Relaxed structures from a DFT study of an adatom of O on free-standing monolayer 2H-MoTe2

They can include metastable forms and reference structures, such as a clean host or a free molecule. Learned potentials proposed many of the starting structures, and made any amorphous part.

A slab (Mo36OTe72, charge -2), relaxed in r2SCAN+rVV10:
109
Lattice="21.2375 0 0 -10.6187 18.3922 0 0 0 20" pbc="T T F"
Te 0.019 2.09 7.442
Te 6.982 14.238 7.388
Te 7.083 2.046 7.509
Te 10.626 2.043 7.516
Te 14.177 2.027 7.535
Te 17.709 2.044 7.468
Te 3.53 2.06 7.541
Te -1.77 5.095 7.54
Te 1.769 5.133 7.498
Te 5.308 5.116 7.518
Te 8.853 5.115 7.529
Te 12.392 5.11 7.512
Te 15.928 5.107 7.505
Te -3.543 8.168 7.507
Te -0.012 8.175 7.51
Te 3.521 8.174 7.517
Te 7.074 8.186 7.515
Te 10.616 8.192 7.516
Te 14.155 8.175 7.525
Te -5.309 11.235 7.525
Te -1.773 11.23 7.521
Te 1.748 11.229 7.505
Te 5.267 11.214 7.5
Te 8.823 11.279 7.548
Te 12.386 11.253 7.51
Te -7.037 14.293 7.49
Te -3.526 14.297 7.514
Te -0.006 14.294 7.508
Te 3.526 14.293 7.541
Te 10.654 14.349 7.548
Te 5.3 17.342 7.471
Te -8.788 17.372 7.473
Te -5.294 17.366 7.526
Te -1.764 17.368 7.529
Te 1.766 17.36 7.503
Te 8.911 17.299 7.637
Mo 7.088 0.015 9.31
Mo 10.638 0 9.309
Mo 17.61 0.042 9.269
Mo 0.186 0.146 9.289
Mo 19.486 3.004 9.295
Mo 1.718 3.118 9.301
Mo 5.33 3.076 9.307
Mo 8.85 3.056 9.309
Mo 12.391 3.07 9.306
Mo 15.974 3.069 9.298
Mo 0.017 6.144 9.306
Mo 3.527 6.136 9.308
Mo 7.073 6.144 9.308
Mo 10.634 6.145 9.308
Mo 14.161 6.117 9.308
Mo 17.678 6.136 9.306
Mo -5.298 9.185 9.31
Mo -1.781 9.181 9.309
Mo 1.747 9.199 9.309
Mo 5.288 9.189 9.308
Mo 8.842 9.201 9.307
Mo 12.384 9.208 9.309
Mo 3.512 12.219 9.306
Mo -7.077 12.273 9.309
Mo -3.532 12.258 9.311
Mo 0 12.258 9.31
Mo 6.968 12.302 9.302
Mo 10.648 12.283 9.305
Mo 8.66 15.056 9.288
Mo -5.291 15.299 9.31
Mo -1.759 15.309 9.31
Mo 1.738 15.33 9.306
Mo 5.352 15.31 9.296
Mo -8.718 15.369 9.303
Mo 3.55 18.339 9.299
Mo -7.07 18.383 9.306
Te 8.917 17.293 10.776
Te 7.081 2.047 11.109
Te 10.629 2.044 11.1
Te 14.183 2.024 11.069
Te 17.716 2.013 11.11
Te 0.015 2.075 11.148
Te 3.525 2.061 11.069
Te -1.771 5.084 11.065
Te 1.767 5.128 11.113
Te 5.307 5.116 11.098
Te 8.853 5.116 11.089
Te 12.393 5.107 11.103
Te 15.931 5.097 11.104
Te -3.542 8.164 11.11
Te -0.011 8.171 11.107
Te 3.522 8.174 11.099
Te 7.075 8.187 11.1
Te 10.614 8.193 11.101
Te 14.155 8.173 11.093
Te -5.311 11.235 11.094
Te -1.772 11.229 11.099
Te 1.751 11.231 11.112
Te 5.271 11.219 11.112
Te 8.82 11.282 11.061
Te 12.382 11.257 11.107
Te -7.044 14.297 11.126
Te -3.527 14.297 11.107
Te -0.001 14.295 11.111
Te 3.535 14.299 11.065
Te 10.642 14.357 11.055
Te -8.807 17.375 11.13
Te -5.299 17.366 11.094
Te -1.762 17.369 11.092
Te 1.777 17.362 11.107
Te 5.33 17.351 11.106
Te 6.995 14.252 11.202
O 8.864 17.356 12.612

A slab (Mo36OTe72, charge -2, net moment 2 μB), relaxed in r2SCAN+rVV10:
109
Lattice="21.2375 0 0 -10.6187 18.3922 0 0 0 20" pbc="T T F"
Te 10.573 2.055 8.086
Te 14.115 2.06 8.074
Te 17.66 2.066 8.132
Te 8.8 5.114 8.125
Te 12.341 5.137 8.095
Te 15.893 5.139 8.074
Te -1.785 5.151 8.097
Te -3.534 8.19 8.078
Te 0.018 8.172 8.1
Te 3.548 8.152 8.138
Te 10.591 8.215 8.125
Te 14.126 8.209 8.086
Te -5.274 11.224 8.076
Te -1.733 11.228 8.072
Te 1.797 11.224 8.108
Te 5.333 11.244 8.138
Te -6.986 14.275 8.088
Te 0.029 14.28 8.072
Te 3.551 14.291 8.1
Te -5.237 17.306 8.088
Te -1.738 17.349 8.076
Te 1.759 17.359 8.078
Te 5.266 17.363 8.097
Te 7.011 2.014 8.182
Te -0.062 2.061 8.198
Te 1.753 5.086 8.17
Te 5.27 5.068 8.16
Te 7.072 8.179 8.153
Te 8.865 11.295 8.16
Te 12.38 11.315 8.182
Te -3.508 14.287 8.152
Te 7.091 14.332 8.17
Te 8.803 17.416 8.197
Te 3.448 1.954 8.274
Te 10.651 14.43 8.274
Te -8.903 17.402 8.626
Mo 10.623 0.001 9.873
Mo 14.114 0.012 9.871
Mo 17.575 0.003 9.929
Mo 8.831 3.064 9.91
Mo 12.347 3.075 9.871
Mo 15.857 3.107 9.872
Mo 19.404 3.171 9.929
Mo 7.046 6.122 9.938
Mo -0.025 6.169 9.92
Mo 10.58 6.154 9.902
Mo 14.13 6.162 9.871
Mo 17.666 6.164 9.871
Mo -5.308 9.193 9.872
Mo -1.751 9.207 9.879
Mo 1.772 9.192 9.909
Mo 5.298 9.203 9.932
Mo 8.841 9.23 9.938
Mo 12.382 9.213 9.91
Mo -3.491 12.195 9.887
Mo -6.96 12.255 9.918
Mo 0.017 12.252 9.884
Mo 3.544 12.262 9.909
Mo -1.687 15.319 9.887
Mo 1.77 15.306 9.879
Mo 5.264 15.33 9.92
Mo -3.474 18.293 9.918
Mo 1.643 3.112 10.021
Mo 5.244 3.06 9.981
Mo 3.529 6.13 9.953
Mo 7.075 12.272 9.953
Mo 10.59 12.322 9.981
Mo -5.273 15.306 9.96
Mo 8.746 15.415 10.021
Mo 20.896 0.197 10.142
Mo -8.592 15.074 10.056
Mo -6.731 18.297 10.056
Te 7.071 2.002 11.693
Te 10.608 2.042 11.679
Te 14.11 2.063 11.664
Te 17.606 2.097 11.675
Te 8.833 5.104 11.707
Te 12.366 5.123 11.664
Te 15.888 5.142 11.664
Te -1.834 5.198 11.709
Te -3.54 8.187 11.665
Te -0.009 8.201 11.704
Te 3.53 8.185 11.725
Te 7.071 8.18 11.719
Te 10.615 8.191 11.707
Te 14.155 8.185 11.679
Te -5.237 11.177 11.702
Te -1.729 11.22 11.692
Te 1.775 11.237 11.693
Te 5.296 11.244 11.725
Te 12.42 11.269 11.693
Te -3.442 14.249 11.67
Te 0.038 14.28 11.692
Te 3.513 14.3 11.704
Te -1.679 17.34 11.702
Te 1.759 17.365 11.665
Te 5.2 17.382 11.709
Te 3.451 1.993 11.77
Te -0.17 2.256 11.846
Te 5.287 5.1 11.757
Te 1.73 5.171 11.76
Te 8.846 11.265 11.758
Te 7.005 14.309 11.76
Te 10.619 14.408 11.769
Te 8.58 17.411 11.846
O -9.918 17.987 11.778
Te -6.871 14.125 11.869
Te -8.268 17.036 11.928
Te -5.049 17.281 11.869

A slab (Mo36OTe72, charge -2), relaxed in r2SCAN+rVV10:
109
Lattice="21.2375 0 0 -10.6187 18.3922 0 0 0 20" pbc="T T F"
Te 10.562 2.041 8.107
Te 14.109 2.05 8.092
Te 17.649 2.052 8.138
Te 12.331 5.125 8.12
Te 15.885 5.135 8.085
Te -1.79 5.16 8.12
Te -3.546 8.204 8.101
Te 0.016 8.191 8.117
Te 10.584 8.194 8.14
Te 14.121 8.204 8.107
Te -5.29 11.243 8.096
Te -1.734 11.239 8.097
Te 1.81 11.234 8.134
Te 0.048 14.276 8.094
Te 3.582 14.293 8.127
Te -5.215 17.295 8.067
Te -1.711 17.327 8.085
Te 1.778 17.349 8.102
Te 5.289 17.36 8.102
Te 6.988 1.979 8.232
Te -0.075 2.081 8.199
Te 1.749 5.123 8.158
Te 5.262 5.059 8.181
Te 8.784 5.095 8.151
Te 3.551 8.157 8.169
Te 7.068 8.168 8.182
Te 5.344 11.246 8.154
Te 8.863 11.276 8.18
Te 12.374 11.299 8.205
Te -7.032 14.311 8.155
Te -3.511 14.295 8.188
Te 7.153 14.347 8.236
Te 10.674 14.39 8.227
Te 8.859 17.421 8.217
Te 3.413 1.974 8.322
Te -8.824 17.477 8.647
Mo 14.142 0 9.89
Mo 8.826 3.049 9.934
Mo 12.341 3.059 9.891
Mo 15.854 3.1 9.885
Mo 19.379 3.156 9.935
Mo 10.567 6.142 9.925
Mo -0.013 6.188 9.933
Mo 14.128 6.153 9.89
Mo 17.648 6.168 9.885
Mo -1.756 9.215 9.9
Mo 1.77 9.204 9.932
Mo 12.367 9.194 9.93
Mo 15.913 9.211 9.894
Mo -3.5 12.195 9.911
Mo -6.985 12.259 9.941
Mo 0.026 12.257 9.909
Mo 3.57 12.265 9.935
Mo -1.662 15.316 9.911
Mo 1.793 15.299 9.904
Mo 5.293 15.357 9.943
Mo -3.454 18.208 9.938
Mo 0.019 18.379 9.894
Mo 6.98 18.374 9.939
Mo 5.209 3.073 10.014
Mo 1.579 3.179 10.025
Mo 3.52 6.127 9.975
Mo 7.035 6.111 9.966
Mo 5.303 9.216 9.958
Mo 8.85 9.216 9.961
Mo 7.087 12.253 9.977
Mo 10.585 12.33 9.999
Mo -5.282 15.341 9.985
Mo 20.947 0.212 10.147
Mo -8.722 15.136 10.075
Mo 8.907 15.403 10.051
Mo -6.612 18.311 10.076
Te 7.049 1.962 11.692
Te 10.601 2.028 11.702
Te 14.111 2.055 11.679
Te 17.598 2.083 11.686
Te 8.82 5.085 11.732
Te 12.36 5.109 11.68
Te 15.885 5.134 11.681
Te -1.838 5.202 11.705
Te -3.552 8.194 11.679
Te -0.014 8.212 11.724
Te 3.53 8.188 11.742
Te 7.069 8.171 11.741
Te 10.611 8.171 11.736
Te 14.15 8.178 11.697
Te -5.254 11.195 11.728
Te -1.731 11.227 11.713
Te 1.787 11.245 11.716
Te 12.41 11.251 11.709
Te -3.446 14.254 11.682
Te 0.056 14.277 11.719
Te 3.545 14.305 11.726
Te 7.069 14.326 11.748
Te -1.65 17.32 11.736
Te 1.781 17.359 11.685
Te 5.231 17.387 11.739
Te 3.381 2 11.754
Te -0.192 2.273 11.848
Te 5.271 5.095 11.793
Te 1.717 5.199 11.795
Te 5.308 11.246 11.76
Te 8.849 11.247 11.779
Te -6.928 14.165 11.846
O -9.866 18.063 11.791
Te 10.649 14.349 11.856
Te -8.199 17.117 11.917
Te -5.007 17.267 11.933
Te 8.642 17.429 11.855

A slab (Mo36OTe72, charge -2, net moment 2 μB), relaxed in HSE06:
109
Lattice="21.0747 0 0 -10.5374 18.2512 0 0 0 20" pbc="T T F"
Te 10.497 2.038 8.093
Te 14.01 2.042 8.087
Te 17.526 2.05 8.147
Te -1.77 5.116 8.107
Te 8.737 5.073 8.129
Te 12.25 5.095 8.105
Te 15.774 5.098 8.087
Te -3.506 8.128 8.088
Te 0.018 8.111 8.108
Te 3.521 8.091 8.144
Te 10.513 8.149 8.129
Te 14.021 8.142 8.093
Te -5.231 11.134 8.084
Te -1.719 11.141 8.081
Te 1.783 11.139 8.116
Te 5.291 11.156 8.144
Te -6.928 14.162 8.099
Te 0.029 14.17 8.081
Te 3.522 14.18 8.108
Te -5.191 17.17 8.098
Te -1.72 17.214 8.084
Te 1.746 17.224 8.088
Te 5.222 17.227 8.107
Te 6.961 1.998 8.19
Te -0.063 2.059 8.212
Te 5.232 5.033 8.162
Te 1.743 5.057 8.172
Te 7.019 8.115 8.157
Te 8.795 11.203 8.163
Te 12.288 11.224 8.19
Te -3.479 14.176 8.164
Te 7.029 14.214 8.171
Te 8.725 17.277 8.214
Te 3.426 1.942 8.287
Te 10.568 14.313 8.286
Te -8.842 17.273 8.643
Mo 10.543 0.001 9.875
Mo 14.003 0.007 9.876
Mo 17.428 0.004 9.935
Mo 8.77 3.039 9.909
Mo 12.254 3.05 9.874
Mo 15.738 3.082 9.879
Mo 19.249 3.157 9.935
Mo -0.021 6.127 9.923
Mo 6.996 6.073 9.935
Mo 10.501 6.105 9.901
Mo 14.024 6.114 9.874
Mo 17.532 6.121 9.876
Mo -5.267 9.121 9.875
Mo -1.736 9.137 9.882
Mo 1.759 9.122 9.909
Mo 5.259 9.132 9.93
Mo 12.29 9.137 9.909
Mo 8.775 9.156 9.935
Mo -3.463 12.098 9.89
Mo -6.902 12.154 9.92
Mo 0.016 12.158 9.886
Mo 3.517 12.167 9.909
Mo -1.671 15.201 9.89
Mo 1.756 15.187 9.882
Mo 5.221 15.206 9.923
Mo -3.439 18.152 9.92
Mo 5.213 3.047 9.98
Mo 1.639 3.111 10.021
Mo 3.508 6.086 9.951
Mo 7.02 12.171 9.951
Mo 10.506 12.213 9.98
Mo -5.228 15.186 9.964
Mo 8.663 15.275 10.021
Mo -8.52 14.949 10.061
Mo -6.668 18.155 10.061
Mo 20.728 0.203 10.153
Te 7.021 1.988 11.684
Te 10.529 2.026 11.674
Te 14.002 2.044 11.66
Te 17.472 2.08 11.674
Te 8.768 5.065 11.698
Te 12.272 5.082 11.658
Te 15.768 5.103 11.661
Te -1.818 5.168 11.707
Te -3.512 8.127 11.661
Te -0.007 8.141 11.699
Te 3.506 8.124 11.717
Te 7.019 8.115 11.708
Te 10.535 8.125 11.698
Te 14.047 8.12 11.674
Te -5.194 11.087 11.699
Te -1.715 11.134 11.688
Te 1.761 11.151 11.686
Te 5.255 11.153 11.717
Te 12.326 11.176 11.684
Te -3.412 14.138 11.665
Te 0.038 14.17 11.688
Te 3.484 14.187 11.698
Te -1.66 17.206 11.699
Te 1.744 17.23 11.661
Te 5.154 17.242 11.707
Te 3.436 1.988 11.762
Te -0.165 2.258 11.843
Te 1.722 5.144 11.759
Te 5.251 5.067 11.751
Te 8.775 11.17 11.75
Te 6.943 14.188 11.76
Te 10.533 14.28 11.763
Te 8.501 17.265 11.842
O -9.841 17.85 11.787
Te -6.812 14.009 11.866
Te -8.205 16.905 11.919
Te -5 17.147 11.866

A slab (Mo36OTe72, charge -2), relaxed in HSE06:
109
Lattice="21.0747 0 0 -10.5374 18.2512 0 0 0 20" pbc="T T F"
Te 10.478 2.026 8.101
Te 14 2.034 8.088
Te -1.78 5.128 8.119
Te 8.711 5.053 8.146
Te 12.233 5.083 8.123
Te 15.761 5.095 8.082
Te -3.524 8.147 8.103
Te 0.014 8.136 8.108
Te 10.5 8.129 8.132
Te 14.009 8.14 8.099
Te -5.252 11.161 8.088
Te -1.723 11.158 8.089
Te 1.798 11.152 8.136
Te 5.305 11.161 8.149
Te 0.051 14.168 8.086
Te 3.56 14.184 8.121
Te -5.177 17.165 8.067
Te -1.69 17.19 8.075
Te 1.768 17.217 8.112
Te 5.252 17.225 8.101
Te 17.51 2.031 8.152
Te -0.086 2.073 8.202
Te 5.217 5.02 8.175
Te 1.73 5.093 8.16
Te 3.523 8.095 8.166
Te 7.013 8.104 8.186
Te 8.792 11.188 8.173
Te 12.278 11.218 8.216
Te -6.987 14.21 8.157
Te -3.492 14.194 8.204
Te 10.594 14.281 8.224
Te 8.801 17.293 8.221
Te 3.371 1.965 8.336
Te 6.924 1.952 8.25
Te 7.11 14.243 8.254
Te -8.743 17.355 8.671
Mo 14.046 0.007 9.885
Mo 8.765 3.028 9.926
Mo 12.244 3.026 9.882
Mo 15.721 3.079 9.879
Mo 19.228 3.143 9.931
Mo 10.476 6.098 9.914
Mo 14.022 6.109 9.879
Mo 17.507 6.123 9.875
Mo -0.02 6.159 9.924
Mo 1.754 9.132 9.921
Mo 5.259 9.15 9.948
Mo 12.27 9.113 9.918
Mo 15.779 9.149 9.882
Mo -1.738 9.154 9.887
Mo -3.477 12.092 9.901
Mo -6.917 12.176 9.934
Mo 0.02 12.17 9.897
Mo 3.551 12.177 9.926
Mo -1.632 15.203 9.903
Mo 1.784 15.169 9.895
Mo 5.244 15.245 9.938
Mo -3.413 18.039 9.932
Mo 0.011 18.243 9.885
Mo 6.928 18.216 9.939
Mo 5.157 3.065 10.011
Mo 1.544 3.165 10.019
Mo 3.496 6.083 9.968
Mo 6.978 6.058 9.957
Mo 8.789 9.148 9.951
Mo 7.036 12.148 9.97
Mo 10.486 12.241 9.992
Mo -5.266 15.232 9.986
Mo 20.784 0.227 10.147
Mo 12.408 15.007 10.075
Mo 8.867 15.296 10.052
Mo -6.528 18.188 10.078
Te 6.99 1.936 11.663
Te 3.337 1.999 11.736
Te 10.518 2.013 11.69
Te 13.999 2.041 11.67
Te 17.459 2.065 11.666
Te 8.749 5.044 11.718
Te 12.262 5.07 11.656
Te 15.76 5.098 11.667
Te -1.83 5.176 11.691
Te -3.528 8.139 11.653
Te 3.501 8.128 11.725
Te 7.015 8.108 11.719
Te 10.529 8.106 11.721
Te 14.039 8.115 11.682
Te -0.017 8.159 11.71
Te -5.214 11.109 11.717
Te -1.719 11.145 11.697
Te 1.773 11.162 11.692
Te 5.267 11.16 11.748
Te 12.315 11.165 11.68
Te -3.422 14.148 11.654
Te 0.06 14.166 11.707
Te 3.52 14.194 11.717
Te 7.022 14.219 11.724
Te -1.626 17.182 11.729
Te 1.769 17.226 11.659
Te 5.19 17.252 11.733
Te -0.201 2.269 11.84
Te 5.229 5.061 11.788
Te 1.697 5.173 11.778
Te 8.778 11.155 11.77
Te -6.881 14.055 11.841
O -9.773 17.952 11.801
Te 10.567 14.227 11.856
Te -8.131 16.992 11.89
Te -4.957 17.136 11.933
Te 8.586 17.304 11.852

A slab (Mo36OTe72, charge -2), relaxed in HSE06:
109
Lattice="21.0747 0 0 -10.5374 18.2512 0 0 0 20" pbc="T T F"
Te 10.494 2.038 8.092
Te 14.009 2.043 8.083
Te 17.528 2.054 8.146
Te -1.773 5.124 8.101
Te 8.732 5.07 8.132
Te 12.247 5.095 8.104
Te 15.772 5.1 8.083
Te -3.508 8.132 8.087
Te 0.016 8.119 8.103
Te 3.52 8.091 8.143
Te 10.51 8.147 8.131
Te 14.018 8.143 8.092
Te -5.232 11.135 8.084
Te -1.72 11.145 8.079
Te 1.784 11.141 8.113
Te 5.293 11.156 8.143
Te -6.927 14.161 8.105
Te 0.03 14.173 8.079
Te 3.525 14.182 8.106
Te -5.186 17.163 8.095
Te -1.721 17.216 8.087
Te 1.748 17.226 8.086
Te 5.228 17.229 8.105
Te 6.957 1.996 8.19
Te -0.073 2.055 8.203
Te 5.226 5.025 8.166
Te 1.735 5.062 8.167
Te 7.017 8.112 8.157
Te 8.795 11.202 8.165
Te 12.288 11.223 8.193
Te -3.478 14.175 8.163
Te 7.034 14.215 8.171
Te 8.736 17.28 8.216
Te 3.414 1.93 8.297
Te 10.572 14.31 8.287
Te -8.838 17.27 8.646
Mo 10.545 0.002 9.874
Mo 14.008 0.009 9.873
Mo 17.438 0.003 9.932
Mo 8.765 3.036 9.91
Mo 12.253 3.049 9.873
Mo 15.736 3.084 9.875
Mo -1.821 3.169 9.932
Mo -0.029 6.139 9.919
Mo 6.99 6.071 9.936
Mo 10.498 6.103 9.901
Mo 14.022 6.115 9.872
Mo 17.53 6.123 9.872
Mo -1.736 9.142 9.879
Mo 1.757 9.125 9.907
Mo 5.258 9.131 9.929
Mo 12.288 9.135 9.91
Mo 15.806 9.122 9.874
Mo 8.772 9.153 9.936
Mo -3.462 12.098 9.89
Mo -6.902 12.152 9.924
Mo 0.017 12.161 9.884
Mo 3.519 12.169 9.907
Mo -1.671 15.2 9.89
Mo 1.759 15.189 9.879
Mo 5.225 15.209 9.92
Mo -3.443 18.154 9.923
Mo 5.21 3.037 9.983
Mo 1.619 3.115 10.018
Mo 3.501 6.084 9.95
Mo 7.021 12.172 9.951
Mo 10.506 12.212 9.982
Mo -5.223 15.183 9.967
Mo 8.669 15.277 10.02
Mo 20.74 0.217 10.148
Mo -8.521 14.946 10.067
Mo -6.661 18.135 10.063
Te 7.018 1.987 11.689
Te 10.529 2.026 11.674
Te 14.004 2.045 11.658
Te 17.475 2.085 11.667
Te 5.243 5.061 11.75
Te 8.764 5.063 11.698
Te 12.271 5.081 11.656
Te 15.767 5.104 11.658
Te -1.821 5.175 11.706
Te -3.512 8.129 11.658
Te -0.009 8.148 11.698
Te 3.503 8.124 11.714
Te 7.014 8.113 11.71
Te 10.533 8.123 11.7
Te 14.047 8.119 11.674
Te -5.192 11.085 11.7
Te -1.713 11.136 11.686
Te 1.763 11.153 11.684
Te 5.255 11.154 11.716
Te 12.326 11.174 11.686
Te -3.408 14.135 11.667
Te 0.042 14.171 11.686
Te 3.487 14.19 11.695
Te -1.659 17.207 11.697
Te 1.748 17.231 11.659
Te 5.161 17.246 11.704
Te 3.416 1.976 11.754
Te -0.173 2.256 11.847
Te 1.712 5.149 11.758
Te 8.773 11.168 11.751
Te 6.946 14.191 11.758
Te 10.532 14.277 11.767
Te 8.514 17.272 11.833
O -9.838 17.865 11.792
Te -6.809 14.006 11.869
Te -8.208 16.903 11.921
Te -4.996 17.139 11.874

A slab (Mo36OTe72), relaxed in r2SCAN+rVV10:
109
Lattice="21.2375 0 0 -10.6187 18.3922 0 0 0 20" pbc="T T F"
Te 3.561 2.04 8.204
Te 7.087 2.041 8.197
Te 10.615 2.041 8.198
Te 14.143 2.039 8.206
Te 0.095 2.099 8.152
Te 17.61 2.099 8.152
Te -1.768 5.098 8.177
Te 1.777 5.128 8.204
Te 5.313 5.11 8.204
Te 8.851 5.109 8.202
Te 12.388 5.11 8.204
Te 15.924 5.127 8.205
Te -3.536 8.17 8.205
Te -0.001 8.171 8.205
Te 3.542 8.181 8.197
Te 7.081 8.175 8.202
Te 10.62 8.174 8.202
Te 14.158 8.18 8.198
Te -5.307 11.24 8.202
Te -1.768 11.241 8.198
Te 1.77 11.241 8.202
Te 5.306 11.237 8.197
Te 8.85 11.238 8.204
Te 12.395 11.235 8.197
Te -7.079 14.309 8.205
Te -3.537 14.305 8.198
Te 0.001 14.305 8.199
Te 3.544 14.311 8.206
Te 7.069 14.292 8.204
Te 10.634 14.291 8.203
Te 8.854 17.267 8.151
Te -8.856 17.377 8.176
Te -5.312 17.37 8.206
Te -1.768 17.369 8.203
Te 1.777 17.37 8.206
Te 5.323 17.378 8.179
Mo 7.081 0.003 9.996
Mo 10.621 0.003 9.996
O 19.473 1.024 10
Mo -1.767 3.093 10
Mo 1.815 3.091 9.998
Mo 5.327 3.062 9.997
Mo 8.851 3.063 9.996
Mo 12.375 3.062 9.997
Mo 15.89 3.09 10
Mo -3.517 6.119 9.997
Mo -0.019 6.119 9.997
Mo 3.546 6.147 9.996
Mo 7.082 6.132 9.996
Mo 10.619 6.131 9.997
Mo 14.155 6.146 9.997
Mo -1.769 9.201 9.995
Mo 1.774 9.196 9.995
Mo 5.309 9.198 9.996
Mo 8.85 9.194 9.997
Mo 12.391 9.197 9.996
Mo 15.926 9.194 9.996
Mo -3.535 12.263 9.995
Mo -0.001 12.263 9.995
Mo 3.544 12.261 9.996
Mo 7.07 12.251 9.996
Mo 10.631 12.251 9.996
Mo 14.157 12.259 9.995
Mo -5.303 15.324 9.996
Mo -1.768 15.323 9.995
Mo 1.768 15.325 9.996
Mo 8.853 15.279 9.997
Mo -8.847 15.351 9.996
Mo 5.312 15.351 9.997
Mo -10.592 18.381 9.999
Mo -7.098 18.38 9.997
Mo 3.562 18.38 9.998
Mo 7.062 18.381 10
Te 3.562 2.039 11.79
Te 7.087 2.041 11.796
Te 10.614 2.041 11.795
Te 14.141 2.039 11.791
Te 0.097 2.099 11.849
Te 17.61 2.098 11.848
Te -1.768 5.101 11.819
Te 1.778 5.13 11.791
Te 5.313 5.111 11.789
Te 8.85 5.109 11.791
Te 12.388 5.11 11.79
Te 15.924 5.129 11.791
Te -3.535 8.172 11.786
Te -0.002 8.172 11.786
Te 3.542 8.182 11.795
Te 7.08 8.175 11.791
Te 10.62 8.174 11.791
Te 14.158 8.181 11.795
Te -5.306 11.241 11.788
Te -1.769 11.241 11.792
Te 1.769 11.241 11.788
Te 5.305 11.237 11.795
Te 8.851 11.237 11.789
Te 12.395 11.236 11.795
Te -7.078 14.309 11.786
Te -3.537 14.304 11.792
Te 0 14.304 11.792
Te 3.543 14.31 11.787
Te 7.069 14.291 11.79
Te 10.635 14.291 11.79
Te 8.855 17.264 11.846
Te -8.854 17.375 11.819
Te -5.311 17.369 11.787
Te -1.768 17.368 11.789
Te 1.776 17.369 11.788
Te 5.321 17.376 11.818

A slab (Mo36OTe72), relaxed in HSE06:
109
Lattice="21.0747 0 0 -10.5374 18.2512 0 0 0 20" pbc="T T F"
Te 3.532 2.023 8.215
Te 7.033 2.027 8.208
Te 10.532 2.027 8.208
Te 14.032 2.024 8.215
Te 0.086 2.078 8.17
Te 17.478 2.078 8.169
Te -1.755 5.066 8.18
Te 1.762 5.089 8.215
Te 5.271 5.071 8.217
Te 8.782 5.071 8.214
Te 12.294 5.071 8.216
Te 15.803 5.09 8.215
Te -3.508 8.11 8.218
Te -0.001 8.11 8.219
Te 3.515 8.119 8.208
Te 7.026 8.112 8.214
Te 10.539 8.113 8.214
Te 14.05 8.12 8.208
Te 5.265 11.15 8.208
Te 12.3 11.15 8.208
Te -5.266 11.156 8.216
Te -1.755 11.157 8.211
Te 1.757 11.155 8.216
Te 8.783 11.153 8.217
Te -7.025 14.2 8.219
Te -3.509 14.196 8.211
Te 0 14.196 8.211
Te 3.515 14.2 8.219
Te 7.013 14.182 8.215
Te 10.552 14.182 8.215
Te 8.782 17.139 8.169
Te -8.785 17.241 8.18
Te -5.271 17.237 8.219
Te -1.755 17.237 8.216
Te 1.762 17.237 8.219
Te 5.274 17.241 8.18
Mo 7.026 0.006 10.001
Mo 10.539 0.006 10.001
O 19.319 1.015 9.999
Mo 5.286 3.036 10.001
Mo 8.782 3.04 10.001
Mo 12.279 3.037 10.001
Mo -1.756 3.083 10
Mo 1.8 3.068 10
Mo 15.765 3.068 10
Mo -3.487 6.073 10
Mo -0.022 6.072 10
Mo 3.516 6.101 10.001
Mo 7.027 6.085 10.001
Mo 10.538 6.085 10.001
Mo 14.048 6.101 10.001
Mo -1.755 9.133 10.001
Mo 1.762 9.125 10.001
Mo 5.268 9.128 10.001
Mo 8.783 9.124 10.001
Mo 12.297 9.128 10.001
Mo 15.804 9.125 10.001
Mo -3.508 12.171 10.001
Mo -0.002 12.171 10.001
Mo 3.518 12.165 10.001
Mo 7.013 12.157 10.001
Mo 10.552 12.158 10.001
Mo 14.047 12.166 10.001
Mo -8.779 15.237 10.001
Mo -5.262 15.207 10.001
Mo -1.755 15.206 10.001
Mo 1.752 15.207 10.001
Mo 5.27 15.238 10.001
Mo 8.783 15.161 10.001
Mo -10.502 18.231 10
Mo -7.047 18.238 10
Mo 3.537 18.238 10
Mo 6.991 18.232 10
Te 3.532 2.023 11.786
Te 7.033 2.027 11.794
Te 10.532 2.027 11.793
Te 14.033 2.024 11.786
Te 0.086 2.078 11.83
Te 17.478 2.078 11.831
Te -1.755 5.065 11.82
Te 1.762 5.089 11.786
Te 5.271 5.071 11.785
Te 8.783 5.07 11.787
Te 12.294 5.071 11.785
Te 15.803 5.09 11.785
Te -3.508 8.11 11.783
Te -0.001 8.109 11.783
Te 3.515 8.119 11.793
Te 7.026 8.112 11.788
Te 10.539 8.112 11.788
Te 14.05 8.119 11.793
Te 5.265 11.15 11.794
Te 12.3 11.15 11.794
Te -5.266 11.155 11.786
Te -1.755 11.157 11.791
Te 1.757 11.155 11.786
Te 8.783 11.153 11.785
Te -7.025 14.2 11.783
Te -3.509 14.196 11.791
Te 0 14.196 11.791
Te 3.516 14.2 11.783
Te 7.013 14.183 11.786
Te 10.552 14.183 11.786
Te 8.782 17.14 11.831
Te -8.785 17.241 11.82
Te -5.272 17.238 11.783
Te -1.755 17.237 11.786
Te 1.762 17.238 11.783
Te 5.275 17.241 11.82
